Relaxed structures: I4/mcm SrS2(100) on Fm-3m SrSe(100)

3 cells of SrS2(100) on 7 of SrSe(100), with [01-1] along [01-3]; the film is strained by +1.4% and −3.5% in the plane and +0.8% along its normal. The learned potential PET-MAD placed the film on the substrate, for up to three pairs of terminations. DFT then relaxed up to 6 Å on each side of the interface, with the rest of the substrate held and the rest of the film rigid, and the same atoms of each slab alone.

The interface (72 S, 42 Se and 78 Sr atoms), relaxed in r2SCAN+rVV10:
192
Lattice="4.4203 8.8405 0 -13.2608 4.4203 0 0 0 50.4" pbc="T T F"
Se 0.001 0.004 7.562
Sr -6.629 2.214 7.644
Sr -2.209 2.214 7.644
Se -8.84 4.425 7.562
Se -4.42 4.425 7.562
Se 0.001 4.425 7.562
Sr -11.049 6.634 7.644
Sr -6.629 6.634 7.644
Sr -2.209 6.634 7.644
Sr 2.212 6.634 7.644
Se -8.84 8.845 7.562
Se -4.42 8.845 7.562
Se 0.001 8.845 7.562
Sr -6.629 11.054 7.644
Se -6.63 2.214 10.707
Se -2.21 2.214 10.707
Sr -13.256 4.425 10.681
Sr -8.835 4.425 10.681
Sr -4.415 4.425 10.681
Sr 0.005 4.425 10.681
Se -11.05 6.634 10.707
Se -6.63 6.634 10.707
Se -2.21 6.634 10.707
Se 2.211 6.634 10.707
Sr -8.835 8.845 10.681
Sr -4.415 8.845 10.681
Sr 0.005 8.845 10.681
Se -6.63 11.054 10.707
Se 0 0 13.818
Sr -6.63 2.21 13.818
Sr -2.21 2.21 13.818
Se -8.841 4.42 13.818
Se -4.42 4.42 13.818
Se 0 4.42 13.818
Sr -11.051 6.63 13.818
Sr -6.63 6.63 13.818
Sr -2.21 6.63 13.818
Sr 2.21 6.63 13.818
Se -8.841 8.841 13.818
Se -4.42 8.841 13.818
Se 0 8.841 13.818
Sr -6.63 11.051 13.818
Sr 0 0 16.943
Se -6.63 2.21 16.943
Se -2.21 2.21 16.943
Sr -8.841 4.42 16.943
Sr -4.42 4.42 16.943
Sr 0 4.42 16.943
Se -11.051 6.63 16.943
Se -6.63 6.63 16.943
Se -2.21 6.63 16.943
Se 2.21 6.63 16.943
Sr -8.841 8.841 16.943
Sr -4.42 8.841 16.943
Sr 0 8.841 16.943
Se -6.63 11.051 16.943
Se -8.824 4.382 19.936
Se -8.855 8.869 19.931
Sr -6.629 11.046 19.938
Se -0.009 0.051 20.036
Sr -6.627 6.586 20.002
Sr -11.054 6.667 19.995
Se -4.409 8.782 20.042
Sr 2.218 6.689 20.131
Sr -2.215 10.988 20.135
Sr -2.191 2.245 20.225
Se -4.435 4.364 20.221
Se 0.019 4.474 20.216
Sr -2.223 6.593 20.23
Se 0.002 8.84 20.322
Sr -8.935 4.35 22.871
Sr -8.757 8.893 22.862
Se -6.634 11.037 22.894
Se -6.855 6.562 23.033
Se -10.835 6.683 23.015
Sr -13.001 4.505 23.107
Sr -4.674 8.741 23.119
Se 2.497 6.757 23.447
Sr -4.68 4.302 23.481
Sr 0.279 4.533 23.477
Se -2.488 10.918 23.465
Se -1.95 2.304 23.606
Se -2.448 6.531 23.617
Sr 0.013 8.841 23.597
S -4.035 2.062 25.861
S -0.341 6.792 25.864
S -6.151 5.325 25.959
S -11.467 7.971 25.956
S -5.34 9.406 25.965
S -7.867 12.726 25.958
Sr -7.961 2.877 26.616
Sr -2.189 4.431 26.648
Sr -8.808 6.642 26.601
Sr -9.659 10.408 26.613
Sr -1.502 0.85 26.718
Sr -2.868 8.015 26.721
S -10.635 4.284 27.199
S -6.989 9.002 27.207
S 1.1 7.242 27.378
S -1.046 10.459 27.388
S 0.375 3.219 27.484
S -4.739 5.645 27.495
S -7.798 4.957 28.897
S -9.826 8.327 28.896
S -3.974 9.761 28.935
S -9.233 12.363 28.929
S -2.539 2.435 28.999
S -1.825 6.425 28.999
Sr -6.603 11.062 29.629
Sr -5.169 3.67 29.719
Sr 0.804 5.191 29.715
Sr -11.744 5.905 29.673
Sr -5.88 7.377 29.679
Sr 0.029 8.849 29.731
S -1.09 2.779 30.487
S -9.171 4.6 30.456
S -3.27 6.082 30.491
S 2.657 7.576 30.489
S -8.453 8.682 30.455
S -2.597 10.126 30.49
S -4.042 2.041 32.034
S -6.218 5.347 32.036
S -0.324 6.82 32.036
S -11.409 7.935 32.034
S -5.515 9.408 32.034
S -7.691 12.714 32.036
Sr -1.446 0.748 32.776
Sr -8.073 2.956 32.778
Sr -2.179 4.43 32.778
Sr -8.813 6.641 32.776
Sr -2.919 8.115 32.776
Sr -9.546 10.323 32.778
S 0.412 3.136 33.523
S -10.664 4.249 33.52
S -4.771 5.722 33.52
S 1.123 7.195 33.52
S -6.955 9.03 33.523
S -1.062 10.503 33.523
S -2.534 2.4 35.113
S -7.726 4.988 35.11
S -1.832 6.462 35.11
S -9.901 8.293 35.113
S -4.007 9.767 35.113
S -9.199 12.355 35.11
Sr -5.13 3.695 35.852
Sr 0.764 5.168 35.852
Sr -11.756 5.903 35.855
Sr -5.862 7.377 35.855
Sr 0.031 8.85 35.855
Sr -6.603 11.062 35.852
S -1.087 2.775 36.596
S -9.166 4.61 36.6
S -3.272 6.083 36.6
S 2.622 7.556 36.6
S -8.454 8.669 36.596
S -2.56 10.142 36.596
S -4.017 2.051 38.152
S -6.238 5.34 38.151
S -0.344 6.814 38.151
S -11.384 7.944 38.152
S -5.49 9.418 38.152
S -7.711 12.708 38.151
Sr -1.444 0.746 38.957
Sr -8.071 2.957 38.954
Sr -2.178 4.43 38.954
Sr -8.811 6.64 38.957
Sr -2.917 8.113 38.957
Sr -9.545 10.324 38.954
S 0.46 3.155 39.665
S -10.713 4.231 39.662
S -4.819 5.705 39.662
S 1.075 7.178 39.662
S -6.907 9.049 39.665
S -1.013 10.522 39.665
S -2.439 2.426 41.357
S -7.815 4.962 41.354
S -1.921 6.435 41.354
S -9.806 8.32 41.357
S -3.912 9.793 41.357
S -9.288 12.329 41.354
Sr -5.127 3.694 41.909
Sr 0.766 5.168 41.909
Sr -11.755 5.903 41.903
Sr -5.861 7.376 41.903
Sr 0.032 8.85 41.903
Sr -6.601 11.061 41.909
S -0.971 2.832 42.816
S -9.28 4.551 42.819
S -3.386 6.024 42.819
S 2.508 7.497 42.819
S -8.338 8.725 42.816
S -2.444 10.199 42.816

The strained slab of I4/mcm SrS2(100) alone (72 S and 36 Sr atoms), relaxed in r2SCAN+rVV10:
108
Lattice="4.4203 8.8405 0 -13.2608 4.4203 0 0 0 30.24" pbc="T T F"
S -3.909 2.101 6.633
S -6.344 5.282 6.634
S -0.45 6.755 6.634
S -11.276 7.995 6.633
S -5.382 9.468 6.633
S -7.818 12.649 6.634
Sr -8.074 2.955 7.547
Sr -2.18 4.429 7.547
Sr -9.547 10.322 7.547
Sr -1.443 0.746 7.55
Sr -8.81 6.64 7.55
Sr -2.916 8.113 7.55
S 0.502 3.157 8.087
S -10.755 4.229 8.087
S -4.861 5.702 8.087
S 1.033 7.175 8.087
S -6.865 9.05 8.087
S -0.972 10.524 8.087
S -2.483 2.419 9.776
S -7.772 4.965 9.775
S -1.878 6.439 9.775
S -9.85 8.313 9.776
S -3.956 9.786 9.776
S -9.245 12.332 9.775
Sr -5.127 3.693 10.474
Sr 0.767 5.166 10.474
Sr -11.757 5.902 10.476
Sr -5.863 7.375 10.476
Sr 0.03 8.849 10.476
Sr -6.601 11.06 10.474
S -1.067 2.784 11.288
S -9.185 4.601 11.29
S -3.291 6.074 11.29
S 2.603 7.547 11.29
S -8.434 8.678 11.288
S -2.541 10.152 11.288
S -4.041 2.04 12.838
S -6.216 5.345 12.841
S -0.323 6.818 12.841
S -11.408 7.933 12.838
S -5.514 9.407 12.838
S -7.69 12.712 12.841
Sr -1.445 0.746 13.581
Sr -8.071 2.955 13.583
Sr -2.178 4.428 13.583
Sr -8.812 6.64 13.581
Sr -2.918 8.113 13.581
Sr -9.545 10.322 13.583
S 0.413 3.134 14.328
S -10.663 4.247 14.324
S -4.769 5.72 14.324
S 1.125 7.194 14.324
S -6.954 9.028 14.328
S -1.06 10.502 14.328
S -2.533 2.398 15.917
S -7.724 4.986 15.915
S -1.831 6.46 15.915
S -9.9 8.292 15.917
S -4.006 9.765 15.917
S -9.198 12.354 15.915
Sr -5.128 3.693 16.657
Sr 0.765 5.166 16.657
Sr -11.755 5.901 16.659
Sr -5.861 7.375 16.659
Sr 0.032 8.848 16.659
Sr -6.602 11.06 16.657
S -1.086 2.773 17.401
S -9.164 4.608 17.404
S -3.271 6.081 17.404
S 2.623 7.555 17.404
S -8.453 8.667 17.401
S -2.559 10.14 17.401
S -4.015 2.049 18.956
S -6.237 5.339 18.956
S -0.343 6.812 18.956
S -11.382 7.943 18.956
S -5.489 9.416 18.956
S -7.71 12.706 18.956
Sr -1.443 0.744 19.762
Sr -8.07 2.955 19.758
Sr -2.176 4.428 19.758
Sr -8.81 6.638 19.762
Sr -2.916 8.111 19.762
Sr -9.543 10.322 19.758
S 0.462 3.153 20.469
S -10.711 4.23 20.466
S -4.818 5.703 20.466
S 1.076 7.176 20.466
S -6.905 9.047 20.469
S -1.012 10.52 20.469
S -2.437 2.424 22.161
S -7.813 4.96 22.159
S -1.92 6.433 22.159
S -9.804 8.318 22.161
S -3.911 9.791 22.161
S -9.287 12.327 22.159
Sr -5.126 3.692 22.714
Sr 0.768 5.166 22.714
Sr -11.754 5.901 22.707
Sr -5.86 7.374 22.707
Sr 0.034 8.848 22.707
Sr -6.599 11.059 22.714
S -0.97 2.83 23.621
S -9.278 4.549 23.624
S -3.385 6.022 23.624
S 2.509 7.496 23.624
S -8.337 8.724 23.621
S -2.443 10.197 23.621
